Relaxed point defects in B4C (Cm)

Each is one defect in a periodic cell, named by the atoms that it adds and removes. Nearby atoms may have rearranged, and its site needn't be the most stable one. Unless it was free, the lattice is the bulk crystal's, which may come from another functional.

Pt in place of one B atom (B95C24Pt, charge +1), loosely relaxed in r2SCAN:
120
Lattice="-4.8624 0 8.8413 -8.7532 -5.5942 -0.0008 8.7532 -5.5942 0.0008" pbc="T T T"
B -4.371 -8.383 0.007
B 0.743 -9.714 0.52
B -3.459 -6.979 0.517
B 0.892 -7.024 0.528
B 5.264 -6.953 0.535
B -3.498 -4.255 0.535
B 0.896 -4.158 0.524
B 5.232 -4.235 0.537
B 0.827 -1.444 0.525
B -1.961 -7.512 1.339
B -6.422 -6.509 1.346
B -6.543 -4.601 1.251
B -5.164 -3.57 1.27
B -1.905 -3.645 1.279
B -1.992 -1.889 1.349
B -0.633 -10.29 1.432
B -2.019 -9.313 1.355
B 3.81 -7.467 1.433
B -0.547 -6.503 1.433
B 2.395 -6.474 1.356
B -0.531 -4.682 1.414
B 2.39 -4.684 1.36
B -0.599 -0.904 1.431
B -4.937 -7.464 1.461
B 3.804 -3.693 1.468
B 0.842 -9.747 2.276
B -3.333 -6.994 2.315
B 0.955 -7.01 2.279
B -2.988 -4.374 2.312
B 0.952 -4.164 2.278
B 5.317 -4.245 2.288
B -3.422 -1.416 2.288
B 0.913 -1.423 2.275
Pt -4.848 -5.187 2.486
B -2.536 -8.437 2.812
B 1.824 -5.586 2.804
B -2.503 -2.803 2.801
B -4.324 -8.407 2.937
B -8.802 -5.594 2.912
B -7.052 -5.577 2.866
B 0.034 -5.589 2.918
B -4.359 -2.882 2.95
C 1.066 -8.383 3.105
C -2.947 -5.68 3.075
C 5.439 -5.637 3.113
C 1.08 -2.791 3.099
B -0.267 -8.379 3.603
B 4.098 -5.604 3.599
B -0.247 -2.802 3.612
C -1.604 -8.401 4.108
C -6.105 -5.578 4.122
C 2.762 -5.59 4.098
C -1.586 -2.799 4.109
B -6.799 -8.385 4.418
C -5.069 -8.377 4.399
C -9.484 -5.597 4.41
C -0.668 -5.59 4.433
B -6.813 -2.8 4.428
C -5.084 -2.811 4.42
B -2.449 -0.014 4.44
B -2.401 -5.623 4.488
B -5.907 -6.937 4.918
B 2.818 -4.225 4.948
B -1.573 -9.761 4.962
B -1.546 -7.055 4.99
B 2.812 -6.955 4.955
B -5.941 -4.243 4.961
B -1.535 -4.161 4.977
B -1.564 -1.441 4.965
B -4.428 -9.282 5.769
B -7.371 -7.466 5.844
B -4.418 -7.477 5.764
B -8.81 -6.497 5.774
B -0.038 -6.496 5.79
B -8.814 -4.699 5.777
B -0.035 -4.692 5.793
B -4.43 -3.716 5.777
B -4.432 -1.908 5.774
B -3.016 -10.282 5.865
B 1.375 -7.485 5.858
B -2.994 -6.511 5.879
B -3.001 -4.689 5.86
B -7.387 -3.711 5.864
B 1.381 -3.695 5.857
B -3.012 -0.916 5.87
B -1.497 -9.772 6.71
B -5.855 -6.958 6.686
B -1.48 -7.016 6.722
B 2.884 -6.971 6.697
B -5.866 -4.221 6.707
B -1.48 -4.172 6.715
B 2.891 -4.212 6.692
B -1.491 -1.425 6.711
B -4.991 -8.377 7.204
B -9.369 -5.599 7.225
B -0.609 -5.595 7.234
B -4.993 -2.799 7.218
B -6.78 -8.387 7.32
B -11.178 -5.598 7.336
B -2.403 -5.595 7.338
B -6.781 -2.797 7.326
C -1.356 -8.395 7.529
C -5.712 -5.594 7.522
C 3.003 -5.59 7.512
C -1.356 -2.794 7.542
B -2.7 -8.416 8.03
B -7.06 -5.602 7.971
B 1.661 -5.587 7.984
B -2.705 -2.795 7.996
C -4.06 -8.38 8.497
C -8.394 -5.607 8.498
C 0.336 -5.594 8.527
C -4.044 -2.793 8.506
C -7.508 -8.4 8.815
C -11.929 -5.6 8.818
B -4.841 -5.595 8.839
C -3.108 -5.588 8.825
B 3.848 -5.597 8.838
B -9.2 -2.791 8.814
C -7.499 -2.792 8.807

Pt in place of one B atom (B95C24Pt, charge +3), loosely relaxed in r2SCAN:
120
Lattice="-4.8624 0 8.8413 -8.7532 -5.5942 -0.0008 8.7532 -5.5942 0.0008" pbc="T T T"
B 0.84 -9.732 0.461
B 0.863 -7.018 0.506
B -3.514 -6.938 0.527
B 5.233 -6.944 0.52
B -3.511 -4.238 0.526
B 0.859 -4.156 0.502
B 5.234 -4.229 0.521
B 0.85 -1.444 0.469
B -6.378 -6.55 1.182
B -6.385 -4.617 1.186
B -2.02 -9.274 1.339
B -2.014 -7.472 1.348
B 2.377 -6.487 1.32
B 2.375 -4.689 1.315
B -2.017 -1.901 1.341
B -0.598 -10.272 1.407
B -4.943 -7.487 1.428
B 3.793 -7.473 1.42
B -0.583 -6.494 1.426
B -0.583 -4.68 1.421
B -4.94 -3.686 1.43
B -2.011 -3.703 1.35
B 3.791 -3.701 1.426
B -0.59 -0.904 1.409
B 0.899 -9.665 2.197
B 0.94 -6.994 2.247
B 0.937 -4.178 2.244
B 0.904 -1.5 2.208
B 5.308 -6.961 2.268
B -3.465 -6.941 2.297
B -3.461 -4.231 2.295
B 5.31 -4.213 2.269
B -2.577 -8.378 2.785
B 1.826 -5.585 2.765
B -2.576 -2.795 2.786
B -4.364 -8.385 2.901
B -8.827 -5.591 2.888
B 0.043 -5.587 2.878
B -4.364 -2.791 2.899
Pt -6.61 -5.583 3.025
C 1.059 -8.366 3.073
C -3.31 -5.584 3.112
C 5.451 -5.588 3.086
C 1.059 -2.813 3.072
B -0.292 -8.381 3.543
B 4.105 -5.589 3.546
B -0.29 -2.798 3.544
C -1.618 -8.392 4.068
C 2.764 -5.589 4.058
C -1.616 -2.785 4.069
B -2.281 -5.59 4.303
C -5.067 -8.411 4.397
B 1.906 -8.371 4.407
C -9.463 -5.588 4.389
C -0.621 -5.59 4.389
B 6.313 -5.589 4.402
C -5.065 -2.77 4.396
B 1.908 -2.809 4.408
B -4.013 -5.577 4.494
C -5.492 -5.596 4.653
B -1.566 -9.744 4.937
B -1.517 -7.045 4.923
B 2.812 -6.937 4.929
B 2.816 -4.241 4.929
B -1.516 -4.135 4.923
B -1.562 -1.434 4.933
B -5.947 -7.038 4.987
B -5.943 -4.144 4.982
B -4.411 -3.605 5.746
B -2.999 -10.284 5.837
B -4.428 -9.338 5.765
B -4.41 -7.572 5.754
B -8.81 -6.494 5.762
B -2.993 -6.504 5.805
B -0.04 -6.495 5.757
B -8.81 -4.689 5.76
B -2.99 -4.672 5.8
B -0.038 -4.689 5.757
B -4.429 -1.848 5.764
B -3 -0.896 5.836
B -7.406 -7.498 5.866
B 1.366 -7.472 5.851
B -7.406 -3.682 5.862
B 1.367 -3.709 5.856
B -1.492 -9.761 6.682
B -5.875 -6.979 6.729
B -1.481 -7.02 6.674
B 2.874 -6.954 6.687
B -5.884 -4.2 6.723
B -1.48 -4.159 6.677
B 2.879 -4.231 6.689
B -1.492 -1.42 6.68
B -4.985 -8.408 7.205
B -9.367 -5.59 7.204
B -0.635 -5.589 7.208
B -4.983 -2.774 7.2
B -6.801 -8.398 7.331
B -11.163 -5.592 7.288
B -2.429 -5.588 7.302
B -6.801 -2.781 7.327
C -1.361 -8.384 7.499
C -5.746 -5.588 7.504
C 2.987 -5.598 7.518
C -1.363 -2.795 7.501
B -2.7 -8.374 7.984
B -7.089 -5.588 8.005
B 1.642 -5.589 8.002
B -2.703 -2.803 7.983
C -4.046 -8.367 8.477
C -8.43 -5.587 8.5
C 0.301 -5.584 8.495
C -4.049 -2.798 8.474
C -7.518 -8.38 8.817
B -0.489 -8.383 8.825
C -11.895 -5.588 8.761
B -4.879 -5.589 8.83
C -3.146 -5.588 8.789
B 3.867 -5.592 8.822
C -7.513 -2.795 8.815
B -0.493 -2.795 8.827

Pt in place of one B atom (B95C24Pt, charge -1), loosely relaxed in r2SCAN:
120
Lattice="-4.8624 0 8.8413 -8.7532 -5.5942 -0.0008 8.7532 -5.5942 0.0008" pbc="T T T"
B 4.381 -8.384 0.005
B 0.011 -5.585 0.005
B 8.708 -5.579 0.011
B 0.854 -9.745 0.539
B -3.507 -6.961 0.518
B 0.883 -7.023 0.529
B 5.24 -6.948 0.533
B 5.293 -4.258 0.522
B -3.48 -4.215 0.529
B 0.881 -4.142 0.532
B 0.666 -1.493 0.553
B -6.518 -6.662 1.067
B -5.117 -7.667 1.151
B -1.991 -9.299 1.35
B -1.963 -7.498 1.296
B 2.391 -4.717 1.339
B -1.978 -3.67 1.345
B -0.59 -10.262 1.439
B 3.806 -7.48 1.443
B -0.554 -6.497 1.426
B 2.38 -6.503 1.354
B -6.388 -4.655 1.378
B -0.559 -4.675 1.438
B 3.835 -3.751 1.433
B -4.936 -3.685 1.441
B -2.027 -1.868 1.352
B -0.652 -0.868 1.449
B 0.918 -9.745 2.287
B 0.944 -7.011 2.282
B 5.307 -6.962 2.288
B -3.161 -6.886 2.307
B -3.365 -4.209 2.297
B 0.951 -4.171 2.282
B 5.331 -4.216 2.279
B 0.876 -1.422 2.267
Pt -5.072 -6.108 2.512
B -2.545 -8.395 2.799
B 1.823 -5.592 2.8
B -2.545 -2.77 2.797
B -4.347 -8.366 2.916
B -8.781 -5.599 2.92
B 0.022 -5.589 2.915
B -4.339 -2.8 2.921
B -7.08 -5.541 2.987
C 1.071 -8.373 3.118
C 5.456 -5.585 3.108
C -3.136 -5.546 3.075
C 1.069 -2.792 3.106
B -0.267 -8.375 3.599
B 4.111 -5.584 3.582
B -0.271 -2.8 3.589
C -1.604 -8.387 4.099
C 2.772 -5.592 4.089
C -1.607 -2.787 4.098
C -6.14 -5.567 4.213
B -6.81 -8.38 4.435
C -5.08 -8.39 4.408
B 1.954 -8.379 4.439
B -11.19 -5.592 4.434
C -9.473 -5.591 4.415
C -0.704 -5.589 4.414
C -5.068 -2.797 4.404
B -2.468 -5.577 4.452
B -1.56 -9.747 4.958
B -1.56 -7.018 4.96
B 2.825 -6.951 4.96
B -5.964 -6.921 4.981
B -5.914 -4.226 4.957
B -1.565 -4.154 4.966
B 2.819 -4.229 4.95
B -1.563 -1.434 4.968
B -4.427 -9.286 5.765
B -4.435 -7.477 5.762
B -8.813 -6.495 5.792
B -0.05 -6.484 5.783
B -8.804 -4.689 5.781
B -0.063 -4.685 5.783
B -4.415 -3.696 5.777
B -4.417 -1.898 5.779
B -3.007 -10.272 5.852
B -7.385 -7.49 5.88
B 1.381 -7.472 5.871
B -3.012 -6.497 5.859
B -3.009 -4.675 5.867
B -7.369 -3.688 5.872
B 1.373 -3.706 5.863
B -3.008 -0.903 5.863
B -1.492 -9.759 6.704
B -5.865 -6.972 6.713
B -1.491 -7.005 6.702
B 2.905 -6.968 6.708
B -5.849 -4.204 6.707
B 2.897 -4.22 6.691
B -1.515 -4.147 6.712
B -1.498 -1.43 6.72
B -4.979 -8.389 7.209
B -9.375 -5.587 7.223
B -0.626 -5.579 7.22
B -4.938 -2.799 7.226
B -6.76 -8.413 7.326
B -11.187 -5.581 7.32
B -2.414 -5.579 7.328
B -6.763 -2.786 7.338
C -1.358 -8.384 7.529
C -5.724 -5.589 7.531
C 3.01 -5.582 7.518
C -1.376 -2.808 7.529
B -2.7 -8.383 8.003
B -7.07 -5.586 7.987
B 1.664 -5.608 7.972
B -2.538 -2.551 8.448
C -4.039 -8.388 8.51
C -8.407 -5.586 8.502
C 0.336 -5.607 8.5
C -4.032 -2.784 8.529
B -0.383 -2.835 8.74
C -7.458 -8.429 8.798
C -3.124 -5.59 8.82
C -11.926 -5.55 8.805
C -7.499 -2.779 8.821

Pt in place of one B atom (B95C24Pt, charge -3), loosely relaxed in r2SCAN:
120
Lattice="-4.8624 0 8.8413 -8.7532 -5.5942 -0.0008 8.7532 -5.5942 0.0008" pbc="T T T"
B 4.376 -8.385 0.013
B 8.696 -5.577 0.003
B 0.84 -9.73 0.525
B 0.887 -7.025 0.511
B 5.24 -6.947 0.528
B 5.265 -4.258 0.529
B -3.477 -4.2 0.53
B 0.876 -4.138 0.526
B 0.706 -1.458 0.535
B -3.691 -6.839 0.679
B -5.326 -7.742 1.068
B -1.955 -7.526 1.228
B -1.994 -9.311 1.325
B -6.579 -6.478 1.291
B 2.378 -6.518 1.343
B 2.399 -4.746 1.324
B -1.973 -3.659 1.335
B -2.026 -1.859 1.34
B -0.609 -10.259 1.423
B 3.809 -7.486 1.44
B -0.551 -6.518 1.404
B -0.556 -4.681 1.427
B -6.439 -4.648 1.357
B 3.811 -3.768 1.415
B -0.655 -0.862 1.439
B -4.938 -3.698 1.455
B -3.418 -9.791 2.277
B 0.887 -9.753 2.287
B 0.942 -7.023 2.266
B 5.314 -6.956 2.285
B -2.961 -6.807 2.289
B -3.346 -4.2 2.304
B 0.953 -4.18 2.268
B 0.822 -1.4 2.277
Pt -4.885 -6.285 2.513
B -2.53 -8.39 2.784
B 1.82 -5.607 2.788
B -2.534 -2.758 2.787
B -4.367 -8.372 2.929
B -8.803 -5.565 2.913
B -7.05 -5.571 2.876
B 0.028 -5.598 2.906
B -4.332 -2.809 2.917
C 1.074 -8.377 3.108
C 5.47 -5.579 3.109
C -3.038 -5.504 3.071
C 1.068 -2.798 3.096
B 4.115 -5.558 3.543
B -0.27 -8.397 3.568
B -0.264 -2.796 3.588
C -1.592 -8.401 4.103
C -6.138 -5.617 4.139
C 2.781 -5.612 4.071
C -1.599 -2.786 4.095
B -6.805 -8.395 4.429
C -5.07 -8.43 4.417
B -11.189 -5.596 4.441
C -9.474 -5.583 4.414
B -2.436 -5.568 4.45
C -0.675 -5.604 4.421
B -6.79 -2.813 4.428
C -5.055 -2.819 4.398
B 2.838 -6.976 4.943
B -5.988 -6.92 4.948
B -5.918 -4.293 4.915
B 2.826 -4.249 4.94
B -1.558 -9.753 4.964
B -1.545 -7.026 4.956
B -1.541 -4.158 4.969
B -1.555 -1.434 4.97
B -4.437 -7.497 5.745
B -4.424 -9.312 5.772
B -8.807 -6.504 5.792
B -3.005 -6.503 5.848
B -0.033 -6.501 5.784
B -8.796 -4.699 5.78
B -0.042 -4.703 5.781
B -4.412 -3.718 5.76
B -4.408 -1.913 5.777
B -3.003 -10.287 5.864
B -7.383 -7.515 5.876
B 1.398 -7.491 5.865
B -2.99 -4.68 5.864
B -7.359 -3.707 5.859
B 1.384 -3.726 5.855
B -3 -0.917 5.87
B -1.492 -9.77 6.707
B -5.876 -6.99 6.691
B -1.484 -7.014 6.698
B -5.848 -4.227 6.691
B 2.908 -4.245 6.678
B -1.488 -4.149 6.71
B -5.836 -1.392 6.695
B -1.492 -1.447 6.72
B -4.981 -8.4 7.19
B -9.374 -5.593 7.226
B -0.612 -5.591 7.217
B -4.91 -2.818 7.226
B -6.756 -8.46 7.32
B -11.182 -5.601 7.332
B -2.401 -5.586 7.321
B -6.751 -2.799 7.326
C -1.359 -8.391 7.533
C -5.75 -5.61 7.531
C 3.004 -5.608 7.503
C -1.337 -2.81 7.512
B -2.704 -8.389 7.996
B -7.091 -5.639 8.029
B 1.666 -5.578 7.99
C -4.047 -8.384 8.489
C -8.434 -5.572 8.524
C 0.334 -5.609 8.506
C -3.991 -2.776 8.536
B -2.451 -2.623 8.546
B -9.071 -8.363 8.727
C -7.426 -8.526 8.775
C -11.951 -5.563 8.816
B -4.853 -5.589 8.838
C -3.12 -5.596 8.811
C -7.494 -2.78 8.814

Pt in place of one B atom (B95C24Pt, charge -2, atomic moments summing to 0.6 μB), loosely relaxed in r2SCAN:
120
Lattice="-4.8624 0 8.8413 -8.7532 -5.5942 -0.0008 8.7532 -5.5942 0.0008" pbc="T T T"
B 4.383 -8.383 0.001
B 0.005 -5.59 0.004
B 8.717 -5.586 0.001
B 0.862 -9.741 0.527
B 0.885 -7.026 0.52
B 5.243 -6.946 0.524
B 5.282 -4.257 0.521
B -3.476 -4.211 0.524
B 0.876 -4.148 0.527
B 0.649 -1.511 0.544
B -3.569 -6.928 0.563
B -5.202 -7.718 1.085
B -6.534 -6.637 1.06
B -1.987 -9.3 1.348
B -1.955 -7.512 1.279
B 2.379 -6.512 1.349
B 2.392 -4.732 1.333
B -1.973 -3.667 1.337
B -2.025 -1.864 1.341
B -0.583 -10.261 1.427
B 3.81 -7.481 1.434
B -0.554 -6.513 1.42
B -6.385 -4.654 1.355
B -0.559 -4.683 1.431
B 3.816 -3.762 1.421
B -4.929 -3.689 1.438
B -0.65 -0.867 1.445
B 0.875 -1.428 2.25
B 0.928 -9.755 2.274
B 0.944 -7.022 2.273
B 5.311 -6.961 2.28
B -3.106 -6.856 2.291
B -3.359 -4.206 2.292
B 0.951 -4.182 2.274
B 5.339 -4.211 2.274
Pt -5.027 -6.204 2.496
B -2.546 -8.393 2.792
B 1.821 -5.605 2.794
B -2.538 -2.767 2.786
B -4.356 -8.373 2.919
B -8.769 -5.599 2.908
B -7.049 -5.56 2.941
B 0.024 -5.597 2.911
B -4.335 -2.804 2.911
C 1.08 -8.385 3.107
C 5.465 -5.585 3.102
C -3.116 -5.533 3.066
C 1.072 -2.799 3.096
B -0.268 -8.381 3.56
B 4.116 -5.574 3.562
B -0.267 -2.804 3.581
C -1.594 -8.389 4.09
C 2.78 -5.6 4.08
C -1.602 -2.789 4.09
C -6.142 -5.588 4.192
B -6.808 -8.388 4.43
C -5.076 -8.406 4.41
B -11.183 -5.595 4.427
C -9.462 -5.59 4.403
B -2.467 -5.573 4.445
C -0.698 -5.594 4.412
B -6.795 -2.796 4.43
C -5.062 -2.807 4.395
B -1.55 -9.749 4.945
B 2.833 -6.962 4.948
B -5.909 -4.246 4.939
B 2.821 -4.237 4.946
B -1.555 -7.02 4.951
B -5.971 -6.927 4.973
B -1.56 -4.155 4.965
B -1.554 -1.435 4.962
B -2.998 -10.274 5.843
B -4.425 -9.295 5.766
B -4.435 -7.486 5.756
B -8.81 -6.5 5.784
B -0.046 -6.489 5.779
B -8.795 -4.694 5.77
B -0.061 -4.689 5.782
B -4.412 -3.704 5.767
B -4.408 -1.904 5.772
B -7.385 -7.499 5.875
B 1.389 -7.478 5.863
B -3.011 -6.499 5.852
B -3.003 -4.678 5.864
B -7.361 -3.696 5.862
B 1.376 -3.713 5.858
B -3 -0.906 5.858
B -1.486 -9.761 6.692
B -5.867 -6.98 6.704
B -1.489 -7.009 6.694
B -5.845 -4.212 6.697
B 2.899 -4.228 6.687
B -1.513 -4.144 6.716
B -5.84 -1.381 6.696
B -1.494 -1.437 6.714
B -4.98 -8.394 7.202
B -9.37 -5.589 7.213
B -0.623 -5.583 7.216
B -4.921 -2.807 7.221
B -6.762 -8.423 7.323
B -11.178 -5.583 7.309
B -2.412 -5.582 7.324
B -6.753 -2.791 7.328
C -1.355 -8.388 7.523
C -5.733 -5.597 7.526
C 3.01 -5.593 7.51
C -1.374 -2.8 7.523
B -2.699 -8.386 7.994
B -7.076 -5.608 8.001
B 1.667 -5.6 7.979
C -4.039 -8.386 8.498
C -8.416 -5.583 8.505
C 0.337 -5.606 8.496
C -4.025 -2.793 8.532
B -2.497 -2.558 8.543
B -9.109 -8.416 8.716
C -7.452 -8.444 8.788
C -3.125 -5.595 8.815
C -11.914 -5.544 8.792
C -7.493 -2.783 8.812

Pt in place of one B atom (B95C24Pt, atomic moments summing to 0.7 μB), loosely relaxed in r2SCAN:
120
Lattice="-4.8624 0 8.8413 -8.7532 -5.5942 -0.0008 8.7532 -5.5942 0.0008" pbc="T T T"
B -4.369 -8.39 0.006
B 8.716 -5.6 0
B 0.749 -9.72 0.529
B -3.463 -6.976 0.521
B 0.892 -7.027 0.527
B 5.269 -6.949 0.532
B -3.494 -4.243 0.536
B 0.895 -4.159 0.524
B 5.243 -4.238 0.534
B 0.836 -1.443 0.53
B -6.512 -4.583 1.23
B -2.016 -9.316 1.347
B -1.96 -7.518 1.334
B -1.93 -3.667 1.287
B -5.112 -3.584 1.279
B -1.994 -1.888 1.346
B -0.631 -10.295 1.43
B -4.933 -7.481 1.449
B 3.82 -7.465 1.442
B -6.409 -6.517 1.352
B -0.548 -6.505 1.432
B 2.397 -6.48 1.351
B -0.537 -4.681 1.415
B 2.392 -4.687 1.355
B -0.596 -0.91 1.431
B 3.812 -3.698 1.458
B 0.851 -9.754 2.275
B -3.324 -6.984 2.304
B 0.957 -7.012 2.277
B -3.083 -4.324 2.31
B 0.952 -4.168 2.277
B 5.322 -4.234 2.286
B -3.421 -1.392 2.284
B 0.912 -1.426 2.277
Pt -4.911 -5.242 2.533
B -2.531 -8.428 2.801
B 1.826 -5.589 2.8
B -2.523 -2.794 2.8
B -4.323 -8.395 2.928
B -8.798 -5.592 2.911
B -7.066 -5.592 2.905
B 0.033 -5.592 2.914
B -4.342 -2.846 2.93
C 1.069 -8.385 3.105
C -2.993 -5.655 3.067
C 5.451 -5.613 3.111
C 1.078 -2.798 3.104
B -0.265 -8.385 3.596
B 4.106 -5.606 3.585
B -0.255 -2.802 3.602
C -1.601 -8.4 4.103
C 2.77 -5.593 4.091
C -1.592 -2.795 4.105
C -6.147 -5.598 4.176
B -6.801 -8.392 4.425
C -5.068 -8.378 4.399
C -9.48 -5.595 4.411
C -0.676 -5.592 4.424
B -6.808 -2.803 4.429
C -5.078 -2.806 4.41
B -2.444 -0.007 4.439
B -2.413 -5.614 4.47
B -5.926 -6.944 4.94
B 2.824 -4.229 4.948
B -1.569 -9.757 4.964
B -1.545 -7.044 4.976
B 2.817 -6.957 4.951
B -5.954 -4.254 4.97
B -1.541 -4.159 4.97
B -1.561 -1.438 4.964
B -4.425 -9.283 5.771
B -4.421 -7.48 5.764
B -8.807 -6.497 5.779
B -0.039 -6.495 5.784
B -8.812 -4.695 5.781
B -0.037 -4.695 5.785
B -4.432 -3.715 5.769
B -4.429 -1.906 5.77
B -3.013 -10.281 5.865
B -7.375 -7.483 5.857
B 1.378 -7.481 5.859
B -2.996 -6.508 5.871
B -3.001 -4.687 5.856
B -7.385 -3.701 5.873
B 1.382 -3.705 5.86
B -3.009 -0.913 5.867
B -1.496 -9.767 6.712
B -5.859 -6.967 6.694
B -1.481 -7.017 6.709
B 2.89 -6.969 6.695
B -5.866 -4.217 6.709
B -1.48 -4.173 6.708
B 2.896 -4.216 6.693
B -1.49 -1.423 6.71
B -4.984 -8.381 7.206
B -9.369 -5.596 7.227
B -0.609 -5.596 7.226
B -4.987 -2.799 7.214
B -6.778 -8.396 7.324
B -11.177 -5.596 7.336
B -2.402 -5.597 7.33
B -6.776 -2.786 7.327
C -1.358 -8.384 7.524
C -5.717 -5.596 7.525
C 3.009 -5.593 7.513
C -1.354 -2.797 7.536
B -7.062 -5.596 7.984
B 1.666 -5.591 7.987
B -2.7 -2.795 8
B -2.682 -8.436 8.076
C -4.057 -8.387 8.502
C -8.397 -5.602 8.503
C 0.336 -5.592 8.516
C -4.04 -2.793 8.506
C -7.501 -8.404 8.814
C -11.921 -5.605 8.821
B -4.842 -5.595 8.839
C -3.109 -5.59 8.82
B -9.196 -2.791 8.81
C -7.49 -2.775 8.804

Pt in place of one B atom (B95C24Pt, charge +2, atomic moments summing to 0.7 μB), loosely relaxed in r2SCAN:
120
Lattice="-4.8624 0 8.8413 -8.7532 -5.5942 -0.0008 8.7532 -5.5942 0.0008" pbc="T T T"
B 0.844 -9.74 0.484
B 0.865 -7.02 0.505
B -3.513 -6.939 0.525
B 5.229 -6.947 0.517
B -3.511 -4.237 0.524
B 0.862 -4.154 0.505
B 5.23 -4.228 0.517
B 0.847 -1.437 0.487
B -6.378 -6.541 1.23
B -6.382 -4.629 1.234
B -2.024 -9.277 1.327
B -2.012 -7.477 1.342
B 2.379 -6.489 1.318
B 2.378 -4.688 1.317
B -2.012 -3.701 1.343
B -2.023 -1.902 1.326
B -0.62 -10.274 1.4
B -4.948 -7.48 1.423
B 3.794 -7.477 1.419
B -0.58 -6.495 1.422
B -0.581 -4.681 1.421
B -4.947 -3.693 1.427
B 3.792 -3.697 1.422
B -0.618 -0.901 1.4
B 0.873 -9.693 2.215
B 0.942 -6.999 2.245
B 0.938 -4.179 2.246
B 0.869 -1.484 2.219
B 5.307 -6.963 2.265
B -3.454 -6.94 2.293
B -3.451 -4.234 2.291
B 5.307 -4.212 2.265
B -2.574 -8.381 2.779
B 1.828 -5.588 2.764
B -2.574 -2.794 2.78
B -4.362 -8.381 2.897
B -8.87 -5.591 2.868
B 0.049 -5.59 2.878
B -4.362 -2.797 2.897
C 1.056 -8.366 3.075
Pt -6.709 -5.596 3.095
C -3.258 -5.585 3.097
C 5.444 -5.588 3.085
C 1.053 -2.817 3.073
B -0.29 -8.389 3.546
B 4.1 -5.59 3.547
B -0.292 -2.792 3.545
C -1.618 -8.395 4.068
C 2.762 -5.589 4.064
C -1.619 -2.782 4.069
B -2.256 -5.589 4.289
C -5.068 -8.413 4.394
B 1.918 -8.379 4.404
C -9.491 -5.588 4.383
B -3.987 -5.582 4.443
C -0.607 -5.588 4.393
B 6.297 -5.59 4.412
C -5.069 -2.767 4.393
B 1.919 -2.802 4.403
C -5.455 -5.593 4.564
B -1.574 -9.747 4.938
B -1.51 -7.046 4.924
B 2.811 -6.941 4.93
B 2.818 -4.237 4.929
B -1.511 -4.131 4.924
B -1.57 -1.431 4.937
B -5.929 -7.025 4.984
B -5.922 -4.152 4.983
B -3.006 -10.283 5.846
B -4.429 -9.33 5.767
B -4.411 -7.565 5.758
B 1.372 -7.479 5.849
B -8.814 -6.491 5.761
B -2.989 -6.503 5.802
B -0.032 -6.496 5.759
B -8.813 -4.69 5.758
B -2.988 -4.671 5.799
B -0.031 -4.685 5.758
B -4.412 -3.608 5.754
B -4.431 -1.851 5.767
B -3.007 -0.895 5.846
B -7.394 -7.487 5.858
B -7.393 -3.692 5.856
B 1.373 -3.7 5.853
B -1.494 -9.76 6.684
B -5.869 -6.98 6.721
B -1.478 -7.018 6.672
B 2.874 -6.955 6.687
B -5.874 -4.195 6.719
B -1.478 -4.159 6.675
B 2.879 -4.226 6.688
B -1.494 -1.418 6.684
B -4.985 -8.406 7.211
B -9.37 -5.588 7.204
B -0.627 -5.588 7.204
B -4.985 -2.77 7.208
B -6.793 -8.393 7.33
B -11.166 -5.59 7.304
B -2.425 -5.589 7.297
B -6.792 -2.785 7.328
C -1.364 -8.381 7.5
C -5.74 -5.588 7.503
C 2.988 -5.593 7.51
C -1.367 -2.796 7.502
B -2.699 -8.388 7.999
B -7.084 -5.586 7.998
B 1.647 -5.589 8.001
B -2.704 -2.791 7.994
C -4.045 -8.376 8.487
C -8.425 -5.587 8.494
C 0.306 -5.585 8.495
C -4.048 -2.791 8.484
C -7.518 -8.383 8.811
B -0.489 -8.386 8.826
C -11.896 -5.587 8.786
B -4.876 -5.588 8.828
C -3.142 -5.587 8.788
B 3.86 -5.591 8.822
C -7.517 -2.791 8.81
B -0.491 -2.791 8.828
